Relaxed structures from a DFT study of the etch step *IrCl3 + *Cl → IrCl4(g) (the Ir is an adatom, and takes Cl from the terrace) on Ir(111) with 5.9 Cl per nm² on its terrace

They can include metastable forms and reference structures, such as a clean host or a free molecule. Learned potentials proposed many of the starting structures, and made any amorphous part.

A slab (Cl9Ir65), relaxed in r2SCAN+rVV10 with the first 32 atoms held:
74
Lattice="10.8437 0 0 -5.4218 9.3909 0 0 0 22.5" pbc="T T F"
Ir 0 1.565 6
Ir 2.711 1.565 6
Ir 5.422 1.565 6
Ir 8.133 1.565 6
Ir -1.355 3.913 6
Ir 1.355 3.913 6
Ir 4.066 3.913 6
Ir 6.777 3.913 6
Ir -2.711 6.261 6
Ir 0 6.261 6
Ir 2.711 6.261 6
Ir 5.422 6.261 6
Ir -4.066 8.608 6
Ir -1.355 8.608 6
Ir 1.355 8.608 6
Ir 4.066 8.608 6
Ir 1.355 0.783 8.213
Ir 4.066 0.783 8.213
Ir 6.777 0.783 8.213
Ir 9.488 0.783 8.213
Ir 0 3.13 8.213
Ir 2.711 3.13 8.213
Ir 5.422 3.13 8.213
Ir 8.133 3.13 8.213
Ir -1.356 5.478 8.213
Ir 1.355 5.478 8.213
Ir 4.066 5.478 8.213
Ir 6.777 5.478 8.213
Ir -2.711 7.826 8.213
Ir 0 7.826 8.213
Ir 2.711 7.826 8.213
Ir 5.422 7.826 8.213
Ir 0.005 0.02 10.394
Ir 2.697 0.011 10.446
Ir 5.404 0.003 10.394
Ir 1.347 2.352 10.432
Ir 4.073 2.353 10.429
Ir 6.77 2.361 10.393
Ir 9.47 2.359 10.437
Ir 0.005 4.693 10.382
Ir 2.705 4.711 10.392
Ir 5.411 4.721 10.432
Ir 8.119 4.69 10.395
Ir -4.049 7.04 10.402
Ir 4.056 7.041 10.388
Ir -1.358 7.054 10.389
Ir 1.336 7.054 10.444
Ir 2.727 9.382 10.397
Ir -2.727 6.265 12.55
Ir 4.05 8.618 12.548
Ir -0.027 1.584 12.627
Ir 2.712 1.568 12.603
Ir 5.404 1.582 12.553
Ir 8.139 1.579 12.561
Ir -1.352 3.9 12.559
Ir 1.35 3.911 12.597
Ir 4.07 3.92 12.59
Ir 6.749 3.925 12.625
Ir 0.001 6.27 12.557
Ir 5.422 6.257 12.567
Ir -4.057 8.619 12.571
Ir -1.368 8.606 12.631
Ir 1.352 8.603 12.556
Ir 2.685 6.265 12.683
Cl 6.8 0.77 14.466
Cl -1.285 5.399 14.458
Cl 5.496 7.808 14.477
Ir 2.705 4.312 14.736
Cl -0.376 1.693 14.912
Cl 2.9 2.002 14.894
Cl 6.596 4.046 14.932
Cl -1.435 8.51 14.942
Cl 2.455 6.604 15.018
Cl 2.659 4.158 16.983

A slab (Cl9Ir65), relaxed in r2SCAN+rVV10 with the first 32 atoms held:
74
Lattice="10.8437 0 0 -5.4218 9.3909 0 0 0 22.5" pbc="T T F"
Ir 0 1.565 6
Ir 2.711 1.565 6
Ir 5.422 1.565 6
Ir 8.133 1.565 6
Ir -1.355 3.913 6
Ir 1.355 3.913 6
Ir 4.066 3.913 6
Ir 6.777 3.913 6
Ir -2.711 6.261 6
Ir 0 6.261 6
Ir 2.711 6.261 6
Ir 5.422 6.261 6
Ir -4.066 8.608 6
Ir -1.355 8.608 6
Ir 1.355 8.608 6
Ir 4.066 8.608 6
Ir 1.355 0.783 8.213
Ir 4.066 0.783 8.213
Ir 6.777 0.783 8.213
Ir 9.488 0.783 8.213
Ir 0 3.13 8.213
Ir 2.711 3.13 8.213
Ir 5.422 3.13 8.213
Ir 8.133 3.13 8.213
Ir -1.356 5.478 8.213
Ir 1.355 5.478 8.213
Ir 4.066 5.478 8.213
Ir 6.777 5.478 8.213
Ir -2.711 7.826 8.213
Ir 0 7.826 8.213
Ir 2.711 7.826 8.213
Ir 5.422 7.826 8.213
Ir 0.004 0.008 10.411
Ir 2.702 0 10.36
Ir 8.152 0.01 10.43
Ir -1.344 2.344 10.386
Ir 1.372 2.355 10.425
Ir 4.082 2.352 10.441
Ir 6.771 2.351 10.372
Ir -2.709 4.713 10.392
Ir -0.002 4.686 10.431
Ir 2.724 4.687 10.395
Ir -4.068 7.045 10.408
Ir -1.346 7.037 10.431
Ir 4.059 7.036 10.388
Ir 1.359 7.055 10.43
Ir -0.003 9.379 10.382
Ir 5.432 4.705 10.455
Ir 8.173 1.557 12.535
Ir -4.045 8.628 12.523
Ir -1.375 8.607 12.549
Ir 5.443 1.539 12.569
Ir 0.015 1.575 12.635
Ir 2.719 1.551 12.571
Ir -1.333 3.924 12.559
Ir 1.344 3.903 12.605
Ir 6.766 3.92 12.561
Ir -2.72 6.265 12.63
Ir -0.001 6.264 12.6
Ir 2.694 6.27 12.586
Ir 5.407 6.27 12.586
Ir 1.356 8.615 12.594
Ir 4.048 8.589 12.591
Ir 4.079 3.908 12.685
Cl 8.128 3.162 14.442
Cl 2.907 0.158 14.537
Cl 6.242 0.384 14.634
Cl 4.9 7.567 14.599
Ir 2.35 4.901 14.737
Cl 0.032 1.624 14.947
Cl 0.334 6.062 14.908
Cl -2.841 6.304 14.938
Cl 4.339 3.726 15.019
Cl 2.241 4.989 16.988

A slab (Cl9Ir65), relaxed in r2SCAN+rVV10 with the first 32 atoms held:
74
Lattice="10.8437 0 0 -5.4218 9.3909 0 0 0 22.5" pbc="T T F"
Ir 0 1.565 6
Ir 2.711 1.565 6
Ir 5.422 1.565 6
Ir 8.133 1.565 6
Ir -1.355 3.913 6
Ir 1.355 3.913 6
Ir 4.066 3.913 6
Ir 6.777 3.913 6
Ir -2.711 6.261 6
Ir 0 6.261 6
Ir 2.711 6.261 6
Ir 5.422 6.261 6
Ir -4.066 8.608 6
Ir -1.355 8.608 6
Ir 1.355 8.608 6
Ir 4.066 8.608 6
Ir 1.355 0.783 8.213
Ir 4.066 0.783 8.213
Ir 6.777 0.783 8.213
Ir 9.488 0.783 8.213
Ir 0 3.13 8.213
Ir 2.711 3.13 8.213
Ir 5.422 3.13 8.213
Ir 8.133 3.13 8.213
Ir -1.356 5.478 8.213
Ir 1.355 5.478 8.213
Ir 4.066 5.478 8.213
Ir 6.777 5.478 8.213
Ir -2.711 7.826 8.213
Ir 0 7.826 8.213
Ir 2.711 7.826 8.213
Ir 5.422 7.826 8.213
Ir 2.687 0.005 10.382
Ir 10.833 0.009 10.445
Ir 1.365 2.344 10.435
Ir 4.071 2.349 10.429
Ir 9.492 2.337 10.43
Ir 6.778 2.354 10.368
Ir -2.699 4.712 10.383
Ir 2.712 4.692 10.407
Ir 5.426 4.694 10.435
Ir 1.364 7.048 10.438
Ir 4.068 7.032 10.412
Ir -1.351 7.053 10.426
Ir 6.765 7.05 10.352
Ir -0.008 9.385 10.37
Ir 2.725 9.386 10.387
Ir 0.002 4.682 10.451
Ir 8.154 1.539 12.535
Ir 5.438 1.589 12.534
Ir -2.728 6.291 12.539
Ir -4.091 8.595 12.539
Ir 2.708 1.55 12.587
Ir 0.011 1.597 12.639
Ir -1.379 3.926 12.588
Ir 4.093 3.898 12.604
Ir 6.799 3.923 12.578
Ir -0.027 6.284 12.602
Ir 2.694 6.259 12.642
Ir 5.427 6.258 12.56
Ir -1.381 8.631 12.574
Ir 1.341 8.596 12.556
Ir 4.042 8.573 12.63
Ir 1.346 3.922 12.653
Cl 6.738 0.762 14.462
Cl 6.812 6.967 14.524
Cl 3.401 0.392 14.627
Cl 8.135 3.837 14.625
Ir 2.006 5.12 14.81
Cl 0.132 1.766 14.928
Cl 4.023 3.981 14.948
Cl 3.907 8.328 14.925
Cl 0.009 6.295 14.957
Cl 2.015 5.118 17.067

A slab (Cl9Ir65), relaxed in r2SCAN+rVV10 with the first 32 atoms held:
74
Lattice="10.8437 0 0 -5.4218 9.3909 0 0 0 25" pbc="T T F"
Ir 0 1.565 6
Ir 2.711 1.565 6
Ir 5.422 1.565 6
Ir 8.133 1.565 6
Ir -1.355 3.913 6
Ir 1.355 3.913 6
Ir 4.066 3.913 6
Ir 6.777 3.913 6
Ir -2.711 6.261 6
Ir 0 6.261 6
Ir 2.711 6.261 6
Ir 5.422 6.261 6
Ir -4.066 8.608 6
Ir -1.355 8.608 6
Ir 1.355 8.608 6
Ir 4.066 8.608 6
Ir 1.355 0.783 8.213
Ir 4.066 0.783 8.213
Ir 6.777 0.783 8.213
Ir 9.488 0.783 8.213
Ir 0 3.13 8.213
Ir 2.711 3.13 8.213
Ir 5.422 3.13 8.213
Ir 8.133 3.13 8.213
Ir -1.356 5.478 8.213
Ir 1.355 5.478 8.213
Ir 4.066 5.478 8.213
Ir 6.777 5.478 8.213
Ir -2.711 7.826 8.213
Ir 0 7.826 8.213
Ir 2.711 7.826 8.213
Ir 5.422 7.826 8.213
Ir 0.005 0.02 10.394
Ir 2.697 0.011 10.446
Ir 5.403 0.003 10.394
Ir 1.347 2.352 10.432
Ir 4.072 2.354 10.429
Ir 6.77 2.361 10.393
Ir 9.47 2.359 10.437
Ir 0.005 4.693 10.382
Ir 2.705 4.711 10.392
Ir 5.411 4.721 10.432
Ir 8.119 4.69 10.395
Ir -4.049 7.04 10.403
Ir 4.056 7.041 10.389
Ir -1.359 7.054 10.389
Ir 1.335 7.055 10.444
Ir 2.727 9.382 10.397
Ir 4.05 8.618 12.548
Ir -0.028 1.584 12.627
Ir 2.711 1.569 12.603
Ir 5.404 1.582 12.553
Ir 8.139 1.58 12.561
Ir -1.353 3.9 12.559
Ir 1.35 3.911 12.596
Ir 4.07 3.921 12.589
Ir 6.749 3.925 12.624
Ir -2.727 6.264 12.55
Ir 0.001 6.269 12.557
Ir 5.422 6.258 12.568
Ir -4.057 8.619 12.57
Ir -1.368 8.607 12.631
Ir 1.352 8.604 12.556
Ir 2.685 6.264 12.683
Cl 6.801 0.769 14.466
Cl -1.286 5.401 14.458
Cl 5.5 7.805 14.479
Ir 2.705 4.314 14.735
Cl -0.377 1.692 14.912
Cl 2.899 2.005 14.893
Cl 6.597 4.044 14.932
Cl -1.434 8.511 14.942
Cl 2.454 6.607 15.018
Cl 2.657 4.16 16.982

A slab (Cl5Ir64), relaxed in r2SCAN+rVV10 with the first 32 atoms held:
69
Lattice="10.8437 0 0 -5.4218 9.3909 0 0 0 25" pbc="T T F"
Ir 0 1.565 6
Ir 2.711 1.565 6
Ir 5.422 1.565 6
Ir 8.133 1.565 6
Ir -1.355 3.913 6
Ir 1.355 3.913 6
Ir 4.066 3.913 6
Ir 6.777 3.913 6
Ir -2.711 6.261 6
Ir 0 6.261 6
Ir 2.711 6.261 6
Ir 5.422 6.261 6
Ir -4.066 8.608 6
Ir -1.355 8.608 6
Ir 1.355 8.608 6
Ir 4.066 8.608 6
Ir 1.355 0.783 8.213
Ir 4.066 0.783 8.213
Ir 6.777 0.783 8.213
Ir 9.488 0.783 8.213
Ir 0 3.13 8.213
Ir 2.711 3.13 8.213
Ir 5.422 3.13 8.213
Ir 8.133 3.13 8.213
Ir -1.356 5.478 8.213
Ir 1.355 5.478 8.213
Ir 4.066 5.478 8.213
Ir 6.777 5.478 8.213
Ir -2.711 7.826 8.213
Ir 0 7.826 8.213
Ir 2.711 7.826 8.213
Ir 5.422 7.826 8.213
Ir -0.001 0.018 10.406
Ir 5.409 0 10.405
Ir 1.345 2.345 10.396
Ir 4.08 2.335 10.41
Ir 6.779 2.348 10.372
Ir -2.709 4.696 10.374
Ir -0.004 4.697 10.378
Ir 2.703 4.697 10.373
Ir 5.419 4.727 10.404
Ir -4.049 7.037 10.41
Ir 4.063 7.048 10.373
Ir -1.357 7.058 10.407
Ir 1.328 7.061 10.449
Ir -2.729 9.379 10.428
Ir 2.73 9.382 10.413
Ir 9.473 2.358 10.457
Ir 1.396 3.924 12.548
Ir 6.75 3.923 12.546
Ir 0.015 1.594 12.624
Ir 2.719 1.597 12.554
Ir 5.394 1.609 12.573
Ir 8.138 1.584 12.58
Ir -1.367 3.9 12.572
Ir 4.056 3.919 12.562
Ir 2.7 6.234 12.559
Ir 5.404 6.212 12.592
Ir -2.733 6.254 12.565
Ir 0.038 6.263 12.593
Ir -4.054 8.624 12.565
Ir -1.372 8.627 12.626
Ir 1.366 8.577 12.589
Ir 4.047 8.603 12.569
Cl 6.818 0.81 14.489
Cl -1.352 5.436 14.488
Cl 5.395 7.802 14.484
Cl 0.161 1.827 14.924
Cl -1.639 8.79 14.924

A slab (Cl9Ir65), relaxed in r2SCAN+rVV10 with the first 32 atoms held:
74
Lattice="10.8437 0 0 -5.4218 9.3909 0 0 0 25" pbc="T T F"
Ir 0 1.565 6
Ir 2.711 1.565 6
Ir 5.422 1.565 6
Ir 8.133 1.565 6
Ir -1.355 3.913 6
Ir 1.355 3.913 6
Ir 4.066 3.913 6
Ir 6.777 3.913 6
Ir -2.711 6.261 6
Ir 0 6.261 6
Ir 2.711 6.261 6
Ir 5.422 6.261 6
Ir -4.066 8.608 6
Ir -1.355 8.608 6
Ir 1.355 8.608 6
Ir 4.066 8.608 6
Ir 1.355 0.783 8.213
Ir 4.066 0.783 8.213
Ir 6.777 0.783 8.213
Ir 9.488 0.783 8.213
Ir 0 3.13 8.213
Ir 2.711 3.13 8.213
Ir 5.422 3.13 8.213
Ir 8.133 3.13 8.213
Ir -1.356 5.478 8.213
Ir 1.355 5.478 8.213
Ir 4.066 5.478 8.213
Ir 6.777 5.478 8.213
Ir -2.711 7.826 8.213
Ir 0 7.826 8.213
Ir 2.711 7.826 8.213
Ir 5.422 7.826 8.213
Ir 2.712 0.001 10.431
Ir 5.398 0.002 10.391
Ir 1.352 2.349 10.384
Ir 9.463 2.341 10.412
Ir 6.764 2.367 10.391
Ir -0.011 4.702 10.404
Ir 2.708 4.697 10.384
Ir 5.421 4.694 10.431
Ir -4.056 7.037 10.354
Ir 4.074 7.039 10.403
Ir 1.349 7.068 10.412
Ir -5.414 9.386 10.403
Ir 2.716 9.388 10.381
Ir 4.062 2.35 10.47
Ir -2.701 4.695 10.452
Ir -1.35 7.035 10.452
Ir -0.013 1.548 12.525
Ir 8.15 1.567 12.548
Ir 1.356 3.912 12.527
Ir 2.719 6.28 12.524
Ir 1.363 8.593 12.549
Ir 2.683 1.573 12.621
Ir 5.394 1.581 12.576
Ir -1.345 3.885 12.617
Ir 4.045 3.933 12.621
Ir 6.777 3.911 12.639
Ir -2.705 6.257 12.58
Ir 0.029 6.266 12.616
Ir 5.427 6.271 12.555
Ir -4.073 8.599 12.555
Ir -1.354 8.61 12.639
Ir 4.069 8.607 12.626
Cl 6.786 0.778 14.417
Cl 6.777 7.041 14.468
Cl 4.057 8.613 14.947
Cl 2.04 1.704 14.978
Cl -0.898 3.402 14.971
Cl 6.775 3.895 14.952
Cl 3.612 4.423 14.977
Cl 0.676 6.122 14.97
Cl -1.343 8.619 14.951
Ir 1.354 3.915 15.05

A slab (Cl9Ir65), relaxed in r2SCAN+rVV10 with the first 32 atoms held:
74
Lattice="10.8437 0 0 -5.4218 9.3909 0 0 0 25" pbc="T T F"
Ir 0 1.565 6
Ir 2.711 1.565 6
Ir 5.422 1.565 6
Ir 8.133 1.565 6
Ir -1.355 3.913 6
Ir 1.355 3.913 6
Ir 4.066 3.913 6
Ir 6.777 3.913 6
Ir -2.711 6.261 6
Ir 0 6.261 6
Ir 2.711 6.261 6
Ir 5.422 6.261 6
Ir -4.066 8.608 6
Ir -1.355 8.608 6
Ir 1.355 8.608 6
Ir 4.066 8.608 6
Ir 1.355 0.783 8.213
Ir 4.066 0.783 8.213
Ir 6.777 0.783 8.213
Ir 9.488 0.783 8.213
Ir 0 3.13 8.213
Ir 2.711 3.13 8.213
Ir 5.422 3.13 8.213
Ir 8.133 3.13 8.213
Ir -1.356 5.478 8.213
Ir 1.355 5.478 8.213
Ir 4.066 5.478 8.213
Ir 6.777 5.478 8.213
Ir -2.711 7.826 8.213
Ir 0 7.826 8.213
Ir 2.711 7.826 8.213
Ir 5.422 7.826 8.213
Ir 5.403 0.002 10.384
Ir 8.147 0.002 10.385
Ir 1.352 2.349 10.373
Ir 6.775 2.366 10.393
Ir -0.009 4.702 10.392
Ir 2.714 4.702 10.394
Ir 5.414 4.69 10.442
Ir 8.134 4.691 10.442
Ir -1.355 7.029 10.439
Ir 4.056 7.03 10.441
Ir 6.774 7.033 10.353
Ir 1.352 7.076 10.398
Ir -2.716 9.382 10.411
Ir 5.422 9.381 10.41
Ir 4.063 2.338 10.454
Ir 9.482 2.338 10.452
Ir 1.355 3.91 12.507
Ir -4.067 8.578 12.543
Ir 1.355 8.61 12.536
Ir 0.012 1.563 12.572
Ir 2.695 1.561 12.574
Ir 5.393 1.574 12.567
Ir 8.158 1.573 12.567
Ir -1.339 3.908 12.622
Ir 4.049 3.907 12.622
Ir 6.777 3.91 12.639
Ir -2.707 6.26 12.572
Ir 0.01 6.283 12.572
Ir 2.696 6.281 12.576
Ir 5.416 6.26 12.572
Ir -1.359 8.609 12.634
Ir 4.068 8.609 12.636
Cl 6.776 0.78 14.42
Cl 6.774 7.034 14.468
Cl 1.357 1.608 14.826
Cl 1.368 6.202 14.828
Cl -0.956 3.912 15.005
Ir 1.358 3.909 15.035
Cl 3.672 3.906 15.005
Cl 6.777 3.896 14.953
Cl -1.354 8.616 14.953
Cl 4.061 8.619 14.956

A slab (Cl9Ir65), relaxed in r2SCAN+rVV10 with the first 32 atoms held:
74
Lattice="10.8437 0 0 -5.4218 9.3909 0 0 0 25" pbc="T T F"
Ir 0 1.565 6
Ir 2.711 1.565 6
Ir 5.422 1.565 6
Ir 8.133 1.565 6
Ir -1.355 3.913 6
Ir 1.355 3.913 6
Ir 4.066 3.913 6
Ir 6.777 3.913 6
Ir -2.711 6.261 6
Ir 0 6.261 6
Ir 2.711 6.261 6
Ir 5.422 6.261 6
Ir -4.066 8.608 6
Ir -1.355 8.608 6
Ir 1.355 8.608 6
Ir 4.066 8.608 6
Ir 1.355 0.783 8.213
Ir 4.066 0.783 8.213
Ir 6.777 0.783 8.213
Ir 9.488 0.783 8.213
Ir 0 3.13 8.213
Ir 2.711 3.13 8.213
Ir 5.422 3.13 8.213
Ir 8.133 3.13 8.213
Ir -1.356 5.478 8.213
Ir 1.355 5.478 8.213
Ir 4.066 5.478 8.213
Ir 6.777 5.478 8.213
Ir -2.711 7.826 8.213
Ir 0 7.826 8.213
Ir 2.711 7.826 8.213
Ir 5.422 7.826 8.213
Ir 2.708 0 10.428
Ir 8.13 0 10.366
Ir 9.461 2.342 10.41
Ir 1.35 2.354 10.387
Ir 6.761 2.369 10.393
Ir -0.014 4.7 10.412
Ir 2.699 4.715 10.418
Ir 5.415 4.685 10.433
Ir -4.055 7.033 10.353
Ir 4.076 7.026 10.373
Ir 1.342 7.061 10.419
Ir -0.022 9.39 10.392
Ir 5.421 9.382 10.407
Ir 4.055 2.347 10.469
Ir -2.703 4.695 10.452
Ir -1.353 7.033 10.453
Ir -0.021 1.536 12.526
Ir 1.349 3.908 12.54
Ir 5.445 6.259 12.534
Ir 1.332 8.61 12.527
Ir 2.68 1.563 12.616
Ir 5.392 1.585 12.576
Ir 8.146 1.561 12.552
Ir -1.356 3.878 12.614
Ir 4.036 3.921 12.638
Ir 6.773 3.912 12.639
Ir -2.706 6.259 12.58
Ir 0.027 6.25 12.635
Ir 2.746 6.295 12.556
Ir -4.079 8.598 12.557
Ir -1.356 8.608 12.641
Ir 4.08 8.61 12.574
Cl 6.81 0.803 14.44
Cl -4.085 7.109 14.495
Cl 3.421 7.578 14.627
Cl 1.993 1.629 14.97
Cl -0.937 3.304 14.962
Cl 6.768 3.939 14.952
Cl 3.599 4.245 15.018
Cl 0.503 6.017 15.013
Cl -1.318 8.625 14.953
Ir 1.306 3.835 15.06
